Relaxed surfaces of La2Zr3Ge4 (Pnma)

Miller indices refer to the conventional cell with roughly a = 7.4 Å, b = 14.3 Å, c = 7.6 Å. A slab's termination, or an adsorbate's site, needn't be the most stable one. Unless it was free, the lattice is the bulk crystal's, which may come from another functional.

A (101) slab (32 Ge, 16 La and 24 Zr atoms, net moment 7.6 μB), relaxed in r2SCAN:
72
Lattice="10.688 0 0 0 14.3127 0 0 0 25.3435" pbc="T T F"
Ge 8.779 10.735 8.095
La 8.925 1.382 8.195
La 8.925 5.774 8.195
Ge 0.312 3.578 8.313
Ge 3.024 3.578 8.269
La 3.377 8.327 8.274
La 3.377 13.142 8.274
Zr 5.128 1.907 8.613
Zr 5.128 5.25 8.613
Ge 0.427 7.821 9.013
Ge 6.358 7.808 9.048
Ge 0.427 13.648 9.013
Ge 6.358 13.661 9.048
Zr 0.579 10.735 9.062
Zr 6.233 10.735 9.15
Ge 7.126 3.578 9.557
Zr 1.695 1.773 9.929
Zr 1.695 5.383 9.929
Zr 8.726 8.907 10.062
Ge 3.519 10.735 10.058
Zr 8.726 12.562 10.062
Ge 4.039 0.567 10.762
Ge 4.039 6.589 10.762
Zr 4.342 3.578 10.93
Zr 9.73 3.578 10.921
Ge 9.985 0.674 11.097
Ge 9.985 6.482 11.097
La 7.047 1.312 11.698
La 7.047 5.844 11.698
La 1.697 8.612 11.744
Zr 5.29 8.982 11.717
Ge 10.201 10.735 11.727
Zr 5.29 12.487 11.717
La 1.697 12.857 11.744
Ge 7.405 10.735 11.814
Ge 1.642 3.578 12.101
Ge 3.6 10.735 13.242
Ge 8.524 3.578 13.53
La 3.545 1.455 13.6
Zr 10.639 1.826 13.627
Ge 5.729 3.578 13.617
Zr 10.639 5.331 13.627
La 3.545 5.701 13.6
La 8.883 8.468 13.645
La 8.883 13.001 13.645
Ge 5.945 7.83 14.246
Ge 5.945 13.639 14.246
Zr 0.899 10.735 14.414
Zr 6.2 10.735 14.423
Ge 1.203 7.724 14.581
Ge 1.203 13.745 14.581
Zr 7.203 1.75 15.281
Ge 1.722 3.578 15.286
Zr 7.203 5.406 15.281
Zr 3.547 8.93 15.415
Zr 3.547 12.539 15.415
Ge 8.804 10.735 15.787
Zr 9.696 3.578 16.194
Ge 4.815 0.664 16.33
Ge 9.572 0.652 16.296
Zr 4.663 3.578 16.282
Ge 4.815 6.492 16.33
Ge 9.572 6.504 16.296
Zr 0.114 9.063 16.731
Zr 0.114 12.406 16.731
Ge 4.93 10.735 17.031
La 1.865 1.17 17.07
La 1.865 5.986 17.07
La 7.005 8.539 17.149
Ge 2.218 10.735 17.075
La 7.005 12.93 17.149
Ge 7.151 3.578 17.248

A (010) slab (16 Ge, 8 La and 12 Zr atoms, net moment 5.5 μB), relaxed in r2SCAN:
36
Lattice="7.485 0 0 0 7.6294 0 0 0 28.6558" pbc="T T F"
Ge 4.932 4.148 7.976
Ge 1.189 7.296 7.976
La 3.777 1.271 8.454
La 0.034 2.544 8.454
Zr 2.649 5.181 9.008
Zr 6.391 6.263 9.008
Ge 6.075 0.998 10.689
Ge 2.333 2.817 10.689
Zr 5.058 3.84 10.795
Ge 0.362 4.815 10.777
Ge 4.105 6.63 10.777
Zr 1.315 7.604 10.795
Zr 2.586 5.075 12.529
Zr 6.328 6.369 12.529
La 3.77 1.338 12.943
La 0.028 2.477 12.943
Ge 5.079 4.167 13.672
Ge 1.336 7.277 13.672
Ge 6.149 0.352 14.984
Ge 2.406 3.463 14.984
La 7.457 5.153 15.713
La 3.715 6.292 15.713
Zr 1.157 1.26 16.127
Zr 4.899 2.555 16.127
Zr 6.17 0.025 17.861
Ge 3.38 1 17.879
Ge 7.123 2.815 17.879
Zr 2.427 3.79 17.861
Ge 5.152 4.812 17.967
Ge 1.41 6.632 17.967
Zr 1.094 1.366 19.647
Zr 4.836 2.448 19.647
La 7.451 5.085 20.202
La 3.708 6.359 20.202
Ge 6.296 0.333 20.68
Ge 2.553 3.481 20.68

A (231) slab (64 Ge, 32 La and 48 Zr atoms, net moment 34.4 μB), relaxed in r2SCAN:
144
Lattice="16.9958 0 0 -3.5533 17.506 0 0 0 27.225" pbc="T T F"
Zr 0.664 9.221 8.249
Zr 9.393 15.948 8.167
Ge 4.856 12.547 8.416
Ge 1.969 4.21 9.049
Zr 6.578 14.587 8.957
Ge 4.676 16.607 9.042
Ge 0.478 17.014 9.038
Ge 6.039 2.914 9.209
La 14.109 5.357 9.179
La 12.233 14.054 9.21
Ge 11.738 17.031 9.18
La 9.073 2.144 9.272
La 4.633 5.732 9.282
La 7.268 10.841 9.282
Ge 0.833 11.65 9.298
Ge 9.151 13.453 9.331
La 2.553 14.472 9.258
Zr 13.11 1.472 9.443
Ge -1.555 8.157 9.384
Zr -2.193 16.758 9.374
Ge 2.713 8.23 9.576
Ge 7.439 17.207 9.616
Zr 3.493 2.054 9.722
Zr 10.175 6.121 9.667
La -0.448 2.424 9.764
La -2.199 11.205 9.784
Zr 12.424 8.377 9.921
Ge 7.671 4.84 9.997
Zr 0.7 6.43 9.974
Ge 9.662 8.781 9.968
Zr 3.365 10.913 10.071
Ge 11.628 3.689 10.169
Ge 5.174 8.747 10.213
Zr 6.221 0.362 10.508
Zr 10.799 11.309 10.614
Ge -2.049 14.402 10.665
Ge 5.312 12.9 10.899
Zr 9.517 16.009 11.105
Zr 0.564 9.413 11.164
Ge 1.49 1.035 11.597
Ge 12.238 6.107 11.588
Ge -0.905 4.699 11.722
Zr -0.15 16.402 11.715
Ge 14.291 1.068 11.84
La 7.301 7.319 11.754
Zr 6.176 3.41 11.938
Zr 11.403 1.305 11.991
La 5.492 16.077 11.975
Ge 8.642 10.216 12.113
Ge 12.821 10.18 12.11
La 0.46 12.858 12.145
Ge 11.049 13.746 12.079
Ge 8.324 1.496 12.228
Zr 3.378 7.979 12.243
Ge 2.366 15.485 12.247
Zr 13.619 3.687 12.337
La 2.206 4.112 12.255
La 12.958 16.368 12.297
Ge 4.208 1.536 12.416
La 14.759 7.589 12.357
Zr 5.581 10.435 12.455
La 7.956 13.143 12.464
La 9.676 4.367 12.563
Zr 10.792 8.303 12.588
Zr 13.573 12.859 12.741
Ge 0.884 6.954 12.778
Ge 2.708 10.633 12.773
Ge -1.553 10.693 12.846
Ge 4.773 5.573 12.916
Zr 3.909 13.22 13.315
Zr 16.384 2.261 13.415
Ge 8.134 16.322 13.521
Ge -1.542 14.821 13.704
Zr 10.758 11.375 13.81
Zr 6.237 0.417 13.91
Ge 5.373 8.064 14.309
Ge 11.699 2.944 14.379
Ge 9.262 6.682 14.447
Zr 13.569 0.778 14.484
Ge 7.438 3.003 14.452
Zr -0.646 5.334 14.637
La 0.47 9.27 14.662
La 2.191 0.493 14.761
Zr 4.565 3.202 14.77
Ge 5.938 12.101 14.809
La 12.383 6.048 14.868
Zr 13.523 9.95 14.888
La 10.631 14.774 14.928
Zr 6.768 5.657 14.982
La 7.94 9.525 14.97
Ge 1.822 12.14 14.997
Ge 4.227 15.658 14.978
La 9.687 0.779 15.08
Ge 1.504 3.42 15.112
Ge 14.321 3.457 15.115
Ge 12.54 17.397 15.146
Zr -1.257 12.332 15.234
Zr 3.97 10.227 15.287
La 1.101 15.066 15.25
Ge 12.851 12.568 15.385
La 2.845 6.317 15.471
Ge 11.051 8.937 15.503
Zr 6.743 14.74 15.51
Ge 14.904 7.53 15.637
Ge 8.656 12.602 15.628
Zr 9.582 4.224 16.061
Zr -2.924 15.134 16.12
Ge 4.834 0.737 16.326
Zr 16.343 2.327 16.611
Ge 8.642 16.741 16.56
Zr 3.925 13.275 16.716
Ge 4.972 4.89 17.012
Ge -1.482 9.948 17.056
Zr 6.781 2.724 17.154
Ge 2.475 8.796 17.228
Ge 0.485 4.856 17.257
Zr 14.718 5.26 17.304
Zr 9.446 7.207 17.251
La 12.345 2.432 17.441
La 10.595 11.212 17.461
Zr 6.653 11.583 17.503
Ge 7.433 5.407 17.649
Zr -0.029 7.515 17.558
Ge -0.847 13.935 17.609
Ge 11.701 5.479 17.841
Zr 14.032 12.165 17.782
Ge 0.996 0.183 17.894
Ge 9.314 1.986 17.927
La 2.878 2.796 17.943
La 5.513 7.905 17.943
Zr 8.786 14.385 17.851
La 13.033 8.279 18.046
Ge 4.108 10.723 18.016
La 1.073 11.492 17.953
Ge 11.851 14.112 18.045
La 4.04 16.67 17.967
La 11.356 17.089 18.015
Ge 8.177 9.427 18.176
Ge 6.115 14.129 18.187
Ge 1.916 14.535 18.183
Zr 0.015 16.556 18.268
Ge 5.29 1.09 18.809
Zr 9.482 4.416 18.976
Zr -2.8 15.195 19.058

A (011) slab (32 Ge, 16 La and 24 Zr atoms, net moment 13.8 μB), relaxed in r2SCAN:
72
Lattice="7.485 0 0 0 16.2192 0 0 0 28.0776" pbc="T T F"
La 3.799 4.556 7.922
La 7.428 12.666 7.922
Ge 6.36 2.476 8.152
Ge 4.867 10.586 8.152
Ge 2.485 7.185 8.264
Ge 1.258 15.295 8.264
La 0.044 5.251 8.751
La 3.698 13.36 8.751
Zr 5.06 7.851 9.026
Zr 6.168 15.961 9.026
Zr 1.154 1.693 9.354
Zr 2.588 9.803 9.354
Ge 3.385 0.041 9.901
Ge 0.357 8.151 9.901
Zr 4.852 2.345 10.417
Zr 6.376 10.455 10.417
Ge 2.367 3.825 10.596
Ge 5.097 5.305 10.604
Ge 1.376 11.934 10.596
Ge 6.13 13.414 10.604
Zr 2.539 6.691 11.022
Zr 1.203 14.801 11.022
Ge 7.125 0.85 11.492
Ge 4.103 8.959 11.492
Zr 6.331 7.287 12.044
Zr 4.896 15.397 12.044
Zr 2.445 1.35 12.314
Zr 1.297 9.459 12.314
La 7.453 3.906 12.457
La 3.775 12.016 12.457
Ge 5.143 1.816 13.233
Ge 6.084 9.925 13.233
La 3.717 4.477 13.492
Ge 1.302 6.727 13.482
La 0.026 12.587 13.492
Ge 2.44 14.836 13.482
La 7.459 0.044 14.585
Ge 6.183 5.904 14.596
La 3.768 8.153 14.585
Ge 5.045 14.013 14.596
Ge 1.401 2.705 14.845
Ge 2.342 10.815 14.845
La 3.71 0.614 15.62
La 0.032 8.724 15.62
Zr 6.188 3.171 15.763
Zr 5.04 11.281 15.763
Zr 1.154 5.343 16.033
Zr 2.589 13.453 16.033
Ge 3.382 3.671 16.586
Ge 0.36 11.781 16.586
Zr 4.946 5.939 17.056
Zr 6.282 14.048 17.056
Ge 6.109 0.696 17.482
Ge 2.388 7.326 17.473
Ge 5.118 8.806 17.482
Ge 1.355 15.435 17.473
Zr 1.109 2.176 17.661
Zr 2.633 10.285 17.661
Ge 7.127 4.48 18.177
Ge 4.1 12.589 18.177
Zr 4.897 2.827 18.724
Zr 6.331 10.937 18.724
Zr 2.425 4.779 19.052
Zr 1.317 12.888 19.052
La 7.441 7.38 19.327
La 3.787 15.489 19.327
Ge 5 5.445 19.813
Ge 6.227 13.555 19.813
Ge 2.618 2.045 19.926
Ge 1.125 10.154 19.926
La 3.686 8.074 20.156
La 0.057 16.184 20.156

A (101) slab (32 Ge, 16 La and 24 Zr atoms, net moment 10 μB), relaxed in r2SCAN:
72
Lattice="10.688 0 0 0 14.3127 0 0 0 27.3086" pbc="T T F"
Ge 1.61 3.578 8.101
La 3.655 1.363 9.086
La 3.655 5.794 9.086
Ge 5.769 3.578 9.278
Ge 8.45 3.578 9.262
La 8.844 8.417 9.272
La 8.844 13.053 9.272
Zr 10.618 1.905 9.459
Zr 10.618 5.252 9.459
Ge 1.176 7.874 9.951
Ge 5.885 7.913 9.977
Ge 1.176 13.595 9.951
Ge 5.885 13.556 9.977
Zr 6.063 10.735 10.193
Zr 1.01 10.735 10.259
Ge 1.886 3.578 10.645
Zr 7.108 1.76 10.892
Zr 7.108 5.396 10.892
Zr 3.483 8.961 11.119
Ge 8.984 10.735 11.135
Zr 3.483 12.508 11.119
Ge 9.484 0.591 11.678
Ge 9.484 6.565 11.678
Zr 4.505 3.578 11.863
Zr 9.806 3.578 11.876
Ge 4.728 0.651 12.046
Ge 4.728 6.505 12.046
La 1.795 1.287 12.654
La 1.795 5.869 12.654
Zr 0.043 8.954 12.716
Zr 0.043 12.515 12.716
La 7.141 8.598 12.774
Ge 4.98 10.735 12.782
La 7.141 12.871 12.774
Ge 2.143 10.735 12.851
Ge 7.091 3.578 13.057
Ge 9.043 10.735 14.252
La 8.993 1.442 14.534
Ge 0.466 3.578 14.527
Ge 3.303 3.578 14.458
La 8.993 5.714 14.534
Zr 5.403 1.798 14.592
Zr 5.403 5.358 14.592
La 3.651 8.443 14.655
La 3.651 13.026 14.655
Ge 0.718 7.807 15.263
Ge 0.718 13.662 15.263
Zr 0.941 10.735 15.446
Zr 6.328 10.735 15.432
Ge 6.65 7.747 15.63
Ge 6.65 13.722 15.63
Zr 1.963 1.804 16.19
Ge 7.15 3.578 16.173
Zr 1.963 5.352 16.19
Zr 9.026 8.917 16.416
Zr 9.026 12.552 16.416
Ge 3.56 10.735 16.664
Zr 4.437 3.578 17.05
Zr 10.072 3.578 17.115
Ge 10.249 0.757 17.332
Ge 10.249 6.4 17.332
Ge 4.271 0.718 17.357
Ge 4.271 6.439 17.357
Zr 5.516 9.061 17.85
Zr 5.516 12.408 17.85
La 7.29 1.26 18.036
La 7.29 5.896 18.036
Ge 7.684 10.735 18.046
Ge 10.365 10.735 18.031
La 1.791 8.519 18.223
La 1.791 12.95 18.223
Ge 3.836 10.735 19.208

A (231) slab (64 Ge, 32 La and 48 Zr atoms, net moment 38.2 μB), relaxed in r2SCAN:
144
Lattice="16.9958 0 0 -3.5533 17.506 0 0 0 27.1042" pbc="T T F"
Zr 16.263 2.296 8.112
Ge 8.248 16.381 8.345
Zr 6.375 0.646 8.786
Zr 13.515 0.927 8.938
Ge 7.36 3.196 8.909
Ge 11.686 3.052 8.989
Ge 5.298 8.049 9.023
La 2.159 0.42 9.128
La 0.431 9.243 9.101
Ge 1.58 3.391 9.151
La 12.381 6.076 9.226
Ge 9.33 6.793 9.161
La 7.911 9.62 9.187
La 10.592 14.66 9.218
La 9.696 0.885 9.317
Zr 4.579 3.146 9.3
Ge 4.111 15.763 9.276
Ge 12.512 17.297 9.286
Zr -0.598 5.357 9.378
Ge 1.761 11.988 9.42
Ge 14.286 3.591 9.54
Ge 5.972 12.129 9.458
Zr 6.791 5.821 9.622
Zr 13.47 9.999 9.6
La 2.876 6.284 9.713
La 1.075 15.034 9.655
Zr -1.243 12.244 9.837
Ge 10.953 8.727 9.937
Zr 4.014 10.306 9.897
Ge 12.982 12.647 9.91
Zr 6.643 14.825 9.991
Ge 14.935 7.586 10.128
Ge 8.405 12.592 10.128
Zr 9.543 4.255 10.472
Zr -2.889 15.161 10.55
Ge 4.717 0.739 10.798
Ge 8.633 16.739 10.837
Zr 3.859 13.339 10.869
Zr 16.359 2.38 11.05
Ge -1.463 9.971 11.497
Zr 6.745 2.744 11.634
Ge 4.823 4.887 11.558
Ge 2.422 8.583 11.65
La 10.577 11.194 11.683
Ge 0.616 4.96 11.75
La 12.381 2.45 11.932
Zr 14.735 5.207 11.924
Zr 9.481 7.302 11.889
Ge 0.882 0.098 11.996
Ge -0.891 14.024 12.047
Ge 11.94 14.072 12.055
La 3.737 16.741 12.13
Ge 11.624 5.381 12.166
La 5.529 7.984 12.184
Zr 6.622 11.843 12.17
Ge 9.281 1.879 12.272
La 2.789 2.738 12.268
Ge 7.512 5.409 12.339
Zr -0.056 7.581 12.284
La 1.051 11.439 12.32
Zr 8.863 14.283 12.387
La 11.245 17 12.417
La 12.982 8.246 12.525
Zr 14.084 12.155 12.532
Ge 4.16 10.822 12.693
Ge 5.985 14.49 12.683
Zr -0.188 16.692 12.724
Ge 1.734 14.549 12.762
Ge 8.076 9.461 12.885
Zr 7.211 17.04 13.23
Zr 2.699 6.152 13.348
Ge 15.001 2.688 13.48
Ge 5.291 1.181 13.624
Zr -2.956 15.223 13.756
Zr 9.528 4.335 13.874
Ge 8.663 11.914 14.219
Ge 15.004 6.827 14.342
Zr -0.069 4.683 14.38
Ge 10.754 6.886 14.421
Ge 12.579 10.554 14.411
Zr 2.655 9.221 14.572
La 3.757 13.129 14.579
La 5.494 4.376 14.687
Zr 7.876 7.093 14.717
La 0.508 1.132 14.836
Ge 11.011 1.991 14.832
La -1.308 9.936 14.784
Zr -0.201 13.795 14.82
Ge 9.226 15.966 14.765
Zr 10.117 9.532 14.934
La 11.21 13.392 14.921
Ge 5.115 15.995 14.939
La 13.002 4.635 14.975
Ge 4.799 7.304 15.049
Ge 2.415 3.771 15.108
Ge 0.634 7.351 15.057
La 7.911 1.419 15.172
Zr 7.258 14.074 15.215
Zr 2.004 16.169 15.181
La 6.162 10.182 15.422
Ge -0.873 16.415 15.354
Zr 13.547 1.125 15.471
Ge 14.317 12.793 15.455
Ge 11.916 16.488 15.547
Ge 1.206 11.404 15.608
Zr 3.933 1.489 16.054
Zr 12.88 8.036 16.235
Ge 15.576 3.131 16.306
Ge 8.106 4.636 16.267
Zr 2.632 6.214 16.554
Zr 7.196 17.12 16.632
Ge 8.334 8.784 16.977
Ge 1.804 13.789 16.976
Zr 10.096 6.55 17.114
Ge 3.757 8.729 17.194
Zr 12.724 11.07 17.207
Ge 5.786 12.649 17.167
Zr 0.986 9.132 17.267
La 15.664 6.341 17.449
La 13.863 15.091 17.391
Zr 3.269 11.376 17.504
Zr 9.948 15.555 17.483
Ge 6.006 0.278 17.564
Ge 10.767 9.247 17.646
Ge 14.978 9.387 17.684
Zr 0.341 16.018 17.727
Zr 15.713 0.723 17.804
La 10.596 2.984 17.787
Ge 4.227 4.078 17.818
Ge 12.628 5.612 17.828
La 6.147 6.716 17.886
La 8.828 11.755 17.917
Ge 7.408 14.582 17.943
La 4.358 15.299 17.879
Ge 1.716 0.478 17.954
La 1.137 3.449 17.976
La -0.688 12.132 18.003
Ge 8.606 0.817 18.115
Ge 11.441 13.326 18.081
Ge 12.932 0.674 18.195
Zr 6.778 2.943 18.166
Zr 13.917 3.223 18.318
Ge 8.491 4.995 18.759
Zr 4.029 1.574 18.992

A (132) slab (64 Ge, 32 La and 48 Zr atoms, net moment 33.2 μB), relaxed in r2SCAN:
144
Lattice="16.802 0 0 3.2045 17.5732 0 0 0 26.4423" pbc="T T F"
Ge 17.72 16.209 8.142
Zr 9.352 2.424 8.224
Zr 10.316 12.981 8.356
La 17.834 13.214 8.489
La 16.148 4.471 8.582
Ge 4.443 5.669 8.597
Ge 11.632 10.717 8.638
Ge 15.919 10.702 8.639
Ge 14.11 6.919 8.799
Zr 6.357 12.777 8.755
La 11.054 7.746 8.902
Zr 3.622 8.349 8.945
Ge 5.697 15.504 8.851
Ge 0.632 1.658 9.02
Zr 8.721 10.559 9.011
La 12.702 16.548 8.991
Ge 4.784 1.535 9.1
Zr 6.411 3.765 9.114
Ge 5.816 10.117 9.105
La 12.274 4.209 9.224
Ge 9.216 4.912 9.194
La 13.854 12.843 9.156
Zr 14.526 1.303 9.268
Zr 16.6 8.019 9.307
Ge 18.414 10.181 9.277
Ge 11.661 1.231 9.413
La 7.1 7.283 9.391
La 8.696 16.012 9.396
Zr 2.827 3.377 9.482
Ge 3.874 13.805 9.494
Zr 3.158 16.572 9.547
Ge 7.348 1.075 9.626
Ge 1.925 6.154 9.552
Zr 13.865 9.469 10.155
Zr 16.03 16.241 10.184
Ge 8.456 13.004 10.446
Zr 2.688 0.325 10.492
Ge 11.234 14.434 10.568
Zr 3.734 11.291 10.657
Ge 14.713 3.615 11.112
Ge 9.097 8.704 11.282
Zr 16.651 10.968 11.329
La 9.399 2.528 11.443
Ge 4.958 8.693 11.375
Ge 15.962 13.77 11.369
Zr 13.778 6.397 11.51
Ge 7.251 4.956 11.598
Zr 2.071 8.496 11.58
La 10.998 11.308 11.568
Zr 16.741 1.862 11.706
La 4.32 5.73 11.739
Ge 18.097 17.302 11.657
La 5.923 14.492 11.799
Ge 13.93 17.219 11.841
Zr 9.923 6.052 11.9
Ge 15.913 8.336 11.895
Ge 11.784 8.237 11.973
Zr 12.877 1.55 12.122
La 5.549 2.114 12.098
La 7.107 10.864 12.075
Ge 13.947 11.692 12.092
La 18.862 14.201 12.142
Zr 11.032 16.923 12.122
Ge 2.61 2.933 12.154
La 17.277 5.384 12.2
Ge 8.153 16.723 12.33
Ge 3.972 16.777 12.335
Ge 11.986 4.305 12.408
Zr 13.324 14.578 12.36
Zr 9.394 14.185 12.889
Zr 7.15 7.45 13.049
Ge 2.032 11.101 13.056
Ge 4.377 12.388 13.387
Zr 16.061 16.039 13.393
Zr 13.817 9.304 13.553
Ge 8.021 1.611 14.035
Ge 2.437 6.712 14.107
Ge 15.058 6.767 14.112
Zr 9.887 8.911 14.082
La 2.729 0.532 14.242
Ge 0.594 2.983 14.288
La 14.458 3.802 14.344
Zr 7.129 4.366 14.32
Zr 12.179 6.567 14.32
La 4.349 9.289 14.3
Ge 9.264 11.797 14.35
La 16.104 12.626 14.367
Ge 7.298 15.153 14.547
Ge 11.427 15.253 14.469
Zr 13.288 17.437 14.542
Ge 9.281 6.27 14.602
La 17.288 8.997 14.643
La 15.687 0.186 14.703
Zr 3.266 4.054 14.736
Ge 12.756 0.96 14.844
Ge 5.114 6.187 14.786
La 12.213 12.182 14.874
Zr 4.338 14.993 14.863
Zr 9.433 17.092 14.933
La 10.607 3.389 15
Ge 7.249 9.72 15.073
Zr 6.56 12.521 15.113
Ge 18.253 14.796 15.067
Ge 14.114 14.785 15.16
Ge 5.294 2.301 15.33
Zr 2.675 12.199 15.785
Ge 11.977 9.055 15.874
Zr 17.318 5.591 15.95
Ge 14.755 10.486 15.996
Zr 7.181 7.248 16.258
Zr 9.346 14.021 16.287
Ge 12.659 4.841 16.816
Zr 3.251 6.917 16.896
Ge 2.535 9.684 16.949
Ge 4.484 17.335 16.89
Zr 17.179 2.539 16.96
Ge 8.346 4.685 17.029
La 14.515 7.477 17.047
Zr 6.611 15.47 17.135
La 16.111 16.207 17.051
Ge 10.79 1.004 17.249
La 7.732 1.707 17.218
Zr 5.481 4.613 17.174
Ge 4.797 13.308 17.166
Zr 13.596 2.151 17.329
Ge 15.222 4.381 17.342
La 9.357 10.646 17.287
Ge 17.395 13.373 17.338
Ge 2.572 4.258 17.422
Zr 14.49 12.93 17.431
La 10.509 6.941 17.452
Zr 2.787 15.14 17.498
La 12.157 15.743 17.541
Ge 17.514 7.986 17.592
Ge 9.101 16.57 17.643
Zr 16.854 10.712 17.688
Ge 15.563 0.247 17.845
Ge 7.292 12.787 17.804
Ge 11.579 12.772 17.804
La 3.858 1.445 17.861
La 5.377 10.276 17.953
Zr 12.895 10.509 18.087
Zr 10.655 3.492 18.218
Ge 5.491 7.28 18.301

A (131) slab (48 Ge, 24 La and 36 Zr atoms, net moment 25 μB), relaxed in r2SCAN:
108
Lattice="10.688 0 0 5.0376 21.4892 0 0 0 26.8324" pbc="T T F"
La 8.711 14.292 8.047
Zr 4.273 17.537 8.083
Zr 4.902 14.494 8.453
Ge 6.759 16.618 8.596
La 7.066 2.923 8.724
Zr 11.545 6.023 8.709
Zr 6.701 19.337 8.838
Ge 3.921 12.1 8.978
Ge 8.994 5.275 9.135
Zr 10.555 2.919 9.196
Ge 9.715 11.657 9.278
La 8.811 8.318 9.459
Zr 12.128 13.052 9.526
Ge 0.498 0.316 9.612
Ge 13.457 15.674 9.627
La 3.418 1.373 9.708
Ge 10.825 15.568 9.664
La 11.973 18.567 9.801
Ge 6.289 0.269 10.022
Ge 9.087 19.896 10.017
Ge 14.878 19.49 10.147
La 6.762 11.559 10.167
Ge 2.055 4.134 10.271
Ge 4.807 4.12 10.297
Zr 3.459 6.597 10.342
Ge 11.728 8.08 10.474
Ge 5.684 8.343 10.483
Ge 6.796 14.59 10.535
Zr 4.972 16.869 10.903
La 8.662 17.098 11.138
Zr 8.761 0.453 11.157
Ge 8.797 3.198 11.286
La 3.292 10.182 11.302
Zr 4.125 13.707 11.355
Zr 9.526 13.672 11.378
Zr 10.627 5.446 11.539
La 6.95 5.731 11.667
Zr 10.352 10.45 11.74
Zr 0.724 2.246 11.995
Zr 6.154 2.269 12.039
Zr 12.155 15.531 12.133
La 6.695 20.299 12.121
Ge 12.161 12.727 12.192
Zr 10.349 20.6 12.399
Ge 9.328 7.826 12.543
Ge 3.52 1.33 12.824
Ge 4.538 7.609 12.771
Zr 6.95 9.173 12.846
La 3.447 4.342 13.129
Ge 5.483 11.636 13.084
Ge 8.266 11.675 13.085
Ge 11.065 18.013 13.116
La 13.928 18.93 13.269
Ge 3.908 15.803 13.385
Ge 6.167 17.643 13.447
La 6.836 14.515 13.564
Ge 7.459 0.282 13.747
Ge 10.243 0.32 13.748
La 12.278 7.614 13.703
Ge 9.699 15.432 13.716
Zr 8.775 2.783 13.986
Ge 12.205 10.627 14.008
Ge 11.188 4.348 14.062
Ge 6.397 4.131 14.289
Zr 10.414 12.845 14.433
Ge 8.602 20.718 14.641
La 3.381 13.147 14.711
Zr 8.608 17.915 14.7
Zr 4.314 9.71 14.837
Zr 9.572 9.687 14.793
Zr 5.374 1.506 15.093
La 8.775 6.225 15.166
Zr 5.098 6.51 15.293
La 1.745 1.775 15.531
Ge 6.928 8.758 15.547
Zr 5.95 19.738 15.477
Zr 11.237 19.774 15.455
Zr 6.965 11.503 15.675
La 12.102 16.348 15.695
Zr 5.103 16.576 15.929
Ge 10.042 3.613 16.349
Ge 13.967 18.855 16.298
Ge 3.998 3.876 16.358
Zr 1.579 5.36 16.491
Ge 10.919 7.837 16.536
Ge 2.983 7.822 16.561
La 8.964 0.397 16.665
Ge 5.885 13.955 16.686
Ge 9.437 11.687 16.811
Ge 11.677 13.55 16.816
La 8.79 14.879 17.031
La 12.308 10.583 17.124
Ge 4.539 11.64 17.22
Ge 7.306 17.771 17.205
Ge 9.938 17.878 17.169
Zr 8.635 20.394 17.306
La 6.915 3.638 17.373
Ge 6.011 0.299 17.554
Zr 5.171 9.037 17.636
Ge 6.732 6.681 17.698
Ge 6.155 21.345 17.854
Zr 3.374 14.108 17.995
Zr 4.181 5.934 18.124
La 8.659 9.033 18.109
Ge 14.004 16.827 18.236
Zr 5.174 18.951 18.379
Zr 5.803 15.909 18.75
La 12.052 19.153 18.786

A (210) slab (48 Ge, 24 La and 36 Zr atoms, net moment 29.8 μB), relaxed in r2SCAN:
108
Lattice="7.6294 0 0 0 29.5879 0 0 0 27.1736" pbc="T T F"
Zr 0.286 12.703 8.188
Zr 3.529 27.497 8.188
La 5.078 10.089 8.532
La 6.366 24.883 8.532
Ge 3.673 0.607 8.82
Ge 0.142 15.401 8.82
Ge 2.776 12.075 8.911
Ge 1.039 26.869 8.911
Ge 3.275 4.734 9.327
Ge 0.54 19.528 9.327
Zr 5.161 2.887 9.418
Ge 7.131 8.132 9.361
Zr 6.283 17.681 9.418
Ge 4.313 22.926 9.361
La 4.951 14.252 9.478
La 6.493 29.046 9.478
Zr 1.203 10.134 10.035
Zr 2.612 24.927 10.035
La 1.408 2.382 10.092
La 2.407 17.176 10.092
Zr 5.194 6.432 10.199
Zr 6.25 21.226 10.199
Ge 6.561 11.879 10.467
Ge 4.884 26.673 10.467
Ge 3.542 8.792 10.832
Zr 1.241 13.589 10.792
Ge 0.272 23.586 10.832
Zr 2.574 28.382 10.792
La 1.398 6.454 11.016
La 2.416 21.248 11.016
Ge 6.626 4.299 11.182
Ge 4.818 19.093 11.182
Ge 4.162 1.15 11.328
Ge 7.282 15.943 11.328
Zr 3.781 11.609 11.575
Zr 0.034 26.403 11.575
Zr 3.858 4.042 12.034
Zr 7.586 18.836 12.034
Ge 3.47 14.492 12.084
Ge 0.345 29.286 12.084
La 6.314 9.223 12.277
La 5.131 24.017 12.277
Ge 1.064 11.384 12.565
Ge 2.75 26.178 12.565
Zr 6.392 1.968 12.818
Ge 4.118 6.962 12.76
Zr 5.052 16.762 12.818
Ge 7.326 21.756 12.76
Ge 0.963 3.827 12.922
Ge 2.852 18.621 12.922
La 6.258 13.447 13.29
La 5.186 28.241 13.29
Zr 2.516 9.26 13.481
Zr 1.298 24.054 13.481
Zr 6.331 5.534 13.692
Zr 5.113 20.328 13.692
La 2.444 1.347 13.884
La 1.371 16.141 13.884
Ge 4.778 10.967 14.252
Ge 6.666 25.761 14.252
Ge 0.303 7.832 14.414
Zr 2.577 12.826 14.356
Ge 3.512 22.626 14.414
Zr 1.238 27.62 14.356
Ge 4.879 3.41 14.608
Ge 6.565 18.204 14.608
La 2.499 5.571 14.897
La 1.316 20.365 14.897
Ge 7.284 0.302 15.09
Zr 0.044 10.752 15.14
Ge 4.16 15.095 15.09
Zr 3.771 25.546 15.14
Zr 7.596 3.185 15.599
Zr 3.849 17.979 15.599
Ge 0.347 13.644 15.846
Ge 3.468 28.438 15.846
Ge 2.812 10.495 15.991
Ge 1.003 25.289 15.991
La 5.213 8.34 16.158
La 6.231 23.134 16.158
Ge 7.357 6.002 16.342
Ge 4.087 20.795 16.342
Zr 5.055 1.205 16.381
Zr 6.389 15.999 16.381
Ge 2.746 2.915 16.706
Ge 1.069 17.709 16.706
Zr 1.379 8.362 16.975
Zr 2.435 23.156 16.975
Zr 5.017 4.66 17.139
La 5.222 12.412 17.082
Zr 6.427 19.454 17.139
La 6.222 27.206 17.082
La 1.136 0.541 17.696
La 2.678 15.335 17.696
Ge 3.316 6.662 17.813
Ge 7.089 10.06 17.847
Zr 1.347 11.907 17.756
Ge 0.498 21.456 17.813
Ge 4.355 24.854 17.847
Zr 2.468 26.701 17.756
Ge 6.59 2.719 18.263
Ge 4.854 17.513 18.263
Ge 7.488 14.187 18.353
Ge 3.957 28.981 18.353
La 1.263 4.704 18.642
La 2.551 19.498 18.642
Zr 4.101 2.091 18.986
Zr 7.343 16.885 18.986
